Relaxed crystal structures

InGa2AlO6 (P63/mcm), relaxed in r2SCAN:
{"group": "P6_3/mcm", "cell": {"a": 4.951, "c": 10.604}, "sites": [["In", "2a", 0, 0, 0.25], ["Ga", "4d", "1/3", "2/3", 0], ["Al", "2b", 0, 0, 0], ["O", "12k", 0.3149, 0, 0.0993]]}

InGa2AlO6 (C2/c), relaxed in r2SCAN:
{"group": "C2/c", "cell": {"a": 9.75, "b": 8.797, "c": 5.221, "beta": 100.77}, "sites": [["Al", "4e", 0, 0.9107, 0.25], ["In", "4e", 0, 0.2807, 0.25], ["Ga", "8f", 0.2977, 0.0991, 0.1975], ["O", "8f", 0.1036, 0.078, 0.1077], ["O", "8f", 0.3847, 0.2641, 0.3658], ["O", "8f", 0.3611, 0.0703, 0.8908]]}

InGa2AlO6 (P21/c), relaxed in r2SCAN:
{"group": "P2_1/a", "cell": {"a": 12.525, "b": 6.225, "c": 5.825, "beta": 103.33}, "sites": [["In", "4e", 0.0903, 0.1255, 0.1943], ["Al", "4e", 0.0937, 0.622, 0.1852], ["Ga", "4e", 0.8368, 0.1295, 0.2931], ["Ga", "4e", 0.8419, 0.6237, 0.2887], ["O", "4e", 0.9158, 0.1528, 0.601], ["O", "4e", 0.9064, 0.5987, 0.6023], ["O", "4e", 0.9151, 0.1471, 0.0544], ["O", "4e", 0.9285, 0.6079, 0.0689], ["O", "4e", 0.2438, 0.125, 0.748], ["O", "4e", 0.2412, 0.6216, 0.765]]}

InGa2AlO6 (R3), relaxed in r2SCAN:
{"group": "R3", "cell": {"a": 5.073, "c": 13.468}, "sites": [["In", "3a", 0, 0, 0.358], ["Al", "3a", 0, 0, 0.641], ["Ga", "3a", 0, 0, 0.1418], ["Ga", "3a", 0, 0, 0.8508], ["O", "9b", 0.3084, -0.0196, 0.24], ["O", "9b", 0.6967, -0.0374, 0.7418]]}

InGa2AlO6 (Pmma), relaxed in r2SCAN:
{"group": "Pmma", "cell": {"a": 11.963, "b": 3.178, "c": 5.509}, "sites": [["In", "2a", 0, 0, 0], ["Ga", "2d", 0, 0.5, 0.5], ["Ga", "2e", 0.25, 0, 0.3356], ["Al", "2f", 0.25, 0.5, 0.8247], ["O", "2e", 0.25, 0, 0.6771], ["O", "2f", 0.25, 0.5, 0.1507], ["O", "4i", 0.0851, 0, 0.3498], ["O", "4j", 0.0878, 0.5, 0.8106]]}

InGa2AlO6 (Pbca), relaxed in r2SCAN:
{"group": "Pbca", "cell": {"a": 19.421, "b": 8.826, "c": 5.311}, "sites": [["Al", "8c", 0.3762, 0.6592, 0.8436], ["In", "8c", 0.3798, 0.4743, 0.3446], ["Ga", "8c", 0.2688, 0.3484, 0.0271], ["Ga", "8c", 0.4752, 0.3458, 0.8243], ["O", "8c", 0.1731, 0.3305, 0.0239], ["O", "8c", 0.3196, 0.5217, 0.0002], ["O", "8c", 0.3015, 0.1901, 0.8467], ["O", "8c", 0.5712, 0.3263, 0.8383], ["O", "8c", 0.4329, 0.5113, 0.6882], ["O", "8c", 0.4447, 0.1801, 0.6474]]}

InGa2AlO6 (P21/m), relaxed in r2SCAN:
{"group": "P2_1/m", "cell": {"a": 12.459, "b": 3.092, "c": 5.878, "beta": 102.49}, "sites": [["In", "2e", 0.0984, 0.75, 0.2056], ["Al", "2e", 0.5843, 0.25, 0.1705], ["Ga", "2e", 0.8192, 0.75, 0.2654], ["Ga", "2e", 0.358, 0.25, 0.3183], ["O", "2e", 0.9023, 0.75, 0.5595], ["O", "2e", 0.4204, 0.25, 0.634], ["O", "2e", 0.915, 0.75, 0.0622], ["O", "2e", 0.4297, 0.25, 0.0664], ["O", "2e", 0.2638, 0.75, 0.7828], ["O", "2e", 0.7245, 0.25, 0.7293]]}

InGa2AlO6 (P2/m), relaxed in r2SCAN:
{"group": "P2/m", "cell": {"a": 49.877, "b": 3.095, "c": 5.879, "beta": 102.54}, "sites": [["In", "2m", 0.0927, 0, 0.7273], ["In", "2n", 0.0425, 0.5, 0.3238], ["Ga", "2m", 0.0229, 0, 0.7944], ["Ga", "2n", 0.1124, 0.5, 0.2571], ["O", "2m", 0.0431, 0, 0.0908], ["O", "2n", 0.0922, 0.5, 0.9605], ["O", "2m", 0.0465, 0, 0.5891], ["O", "2n", 0.0887, 0.5, 0.462], ["O", "2n", 0.9977, 0.5, 0.2558], ["O", "2m", 0.1375, 0, 0.795], ["In", "2n", 0.2276, 0.5, 0.782], ["In", "2m", 0.1779, 0, 0.3749], ["Ga", "2n", 0.158, 0.5, 0.8454], ["Ga", "2m", 0.2479, 0, 0.3112], ["O", "2n", 0.1782, 0.5, 0.1418], ["O", "2m", 0.2271, 0, 0.0167], ["O", "2n", 0.1817, 0.5, 0.6406], ["O", "2m", 0.224, 0, 0.5148], ["O", "2m", 0.1329, 0, 0.3072], ["O", "2n", 0.2717, 0.5, 0.8478], ["Al", "2m", 0.3486, 0, 0.7492], ["Al", "2n", 0.3066, 0.5, 0.4058], ["Ga", "2m", 0.2923, 0, 0.8955], ["Ga", "2n", 0.3633, 0.5, 0.26], ["O", "2m", 0.3078, 0, 0.2113], ["O", "2n", 0.3472, 0.5, 0.9455], ["O", "2m", 0.3101, 0, 0.6433], ["O", "2n", 0.3453, 0.5, 0.51], ["O", "2n", 0.2686, 0.5, 0.3594], ["O", "2m", 0.3861, 0, 0.7965], ["Al", "2n", 0.4635, 0.5, 0.6987], ["Al", "2m", 0.4216, 0, 0.3526], ["Ga", "2n", 0.4069, 0.5, 0.8427], ["Ga", "2m", 0.4782, 0, 0.2087], ["O", "2n", 0.4229, 0.5, 0.1572], ["O", "2m", 0.4622, 0, 0.8942], ["O", "2n", 0.425, 0.5, 0.5928], ["O", "2m", 0.4601, 0, 0.4586], ["O", "2m", 0.3841, 0, 0.3063], ["O", "2n", 0.501, 0.5, 0.7449]]}

InGa2AlO6 (C2), relaxed in r2SCAN:
{"group": "C2", "cell": {"a": 9.695, "b": 8.851, "c": 5.264, "beta": 101.07}, "sites": [["Ga", "2a", 0, 0.908, 0], ["Ga", "2b", 0, 0.0933, 0.5], ["In", "2a", 0, 0.2836, 0], ["In", "2b", 0, 0.7192, 0.5], ["Al", "4c", 0.3009, 0.0967, 0.9472], ["Ga", "4c", 0.3009, 0.9083, 0.4465], ["O", "4c", 0.1124, 0.0847, 0.8675], ["O", "4c", 0.1055, 0.9201, 0.3639], ["O", "4c", 0.3808, 0.255, 0.1152], ["O", "4c", 0.3831, 0.7442, 0.6216], ["O", "4c", 0.3594, 0.0741, 0.6517], ["O", "4c", 0.361, 0.9378, 0.1394]]}

Ga3AlO6 (C2), relaxed in r2SCAN:
{"group": "C2", "cell": {"a": 9.42, "b": 8.638, "c": 5.097, "beta": 99.34}, "sites": [["Ga", "2a", 0, 0.908, 0], ["Ga", "2b", 0, 0.0931, 0.5], ["Ga", "2a", 0, 0.2752, 0], ["Ga", "2b", 0, 0.7287, 0.5], ["Al", "4c", 0.3079, 0.0968, 0.9506], ["Ga", "4c", 0.3088, 0.9085, 0.4506], ["O", "4c", 0.1146, 0.0887, 0.8725], ["O", "4c", 0.1085, 0.9152, 0.3694], ["O", "4c", 0.3877, 0.2509, 0.1442], ["O", "4c", 0.3906, 0.7479, 0.6496], ["O", "4c", 0.3656, 0.0882, 0.636], ["O", "4c", 0.3663, 0.9237, 0.1214]]}

Ga3AlO6 (C2/c), relaxed in r2SCAN:
{"group": "C2/c", "cell": {"a": 9.456, "b": 8.589, "c": 5.053, "beta": 99}, "sites": [["Al", "4e", 0, 0.9108, 0.25], ["Ga", "4e", 0, 0.27, 0.25], ["Ga", "8f", 0.3058, 0.0984, 0.203], ["O", "8f", 0.1065, 0.0814, 0.1117], ["O", "8f", 0.3913, 0.2609, 0.3942], ["O", "8f", 0.3669, 0.0856, 0.8736]]}

InGa2AlO6 (P21/c), relaxed in r2SCAN:
{"group": "P2_1/c", "cell": {"a": 9.696, "b": 8.846, "c": 5.261, "beta": 100.96}, "sites": [["Ga", "4e", 0.2461, 0.6576, 0.2446], ["In", "4e", 0.2443, 0.0326, 0.2441], ["Al", "4e", 0.0525, 0.3415, 0.1946], ["Ga", "4e", 0.5485, 0.8474, 0.2011], ["O", "4e", 0.8648, 0.3323, 0.1205], ["O", "4e", 0.1296, 0.5019, 0.3584], ["O", "4e", 0.1094, 0.3136, 0.8988], ["O", "4e", 0.3527, 0.8324, 0.1105], ["O", "4e", 0.6344, 0.0092, 0.3794], ["O", "4e", 0.6103, 0.8223, 0.8934]]}

InGa2AlO6 (P21/c), relaxed in r2SCAN+rVV10:
{"group": "P2_1/c", "cell": {"a": 9.668, "b": 8.819, "c": 5.249, "beta": 100.88}, "sites": [["Ga", "4e", 0.2461, 0.6581, 0.2445], ["In", "4e", 0.2443, 0.0328, 0.2439], ["Al", "4e", 0.0525, 0.3418, 0.1954], ["Ga", "4e", 0.5483, 0.8479, 0.2024], ["O", "4e", 0.8647, 0.3323, 0.1208], ["O", "4e", 0.1289, 0.5028, 0.3588], ["O", "4e", 0.1099, 0.3135, 0.8998], ["O", "4e", 0.3527, 0.8325, 0.1104], ["O", "4e", 0.6337, 0.0102, 0.3803], ["O", "4e", 0.6105, 0.8222, 0.8945]]}

InGa2AlO6 (R3), relaxed in r2SCAN+rVV10:
{"group": "R3", "cell": {"a": 5.064, "c": 13.419}, "sites": [["In", "3a", 0, 0, 0.358], ["Al", "3a", 0, 0, 0.6404], ["Ga", "3a", 0, 0, 0.1414], ["Ga", "3a", 0, 0, 0.8505], ["O", "9b", 0.3081, -0.0198, 0.2394], ["O", "9b", 0.6965, -0.0379, 0.7411]]}

Ga3AlO6 (P21/c), relaxed in r2SCAN:
{"group": "P2_1/a", "cell": {"a": 12.125, "b": 6.002, "c": 5.764, "beta": 104.08}, "sites": [["Ga", "4e", 0.0902, 0.1253, 0.1877], ["Al", "4e", 0.0907, 0.6238, 0.181], ["Ga", "4e", 0.8401, 0.1254, 0.2963], ["Ga", "4e", 0.8415, 0.6252, 0.2941], ["O", "4e", 0.916, 0.1338, 0.6132], ["O", "4e", 0.9128, 0.6167, 0.6125], ["O", "4e", 0.9224, 0.1325, 0.0606], ["O", "4e", 0.926, 0.6178, 0.0641], ["O", "4e", 0.2495, 0.1252, 0.7563], ["O", "4e", 0.2482, 0.6243, 0.7599]]}
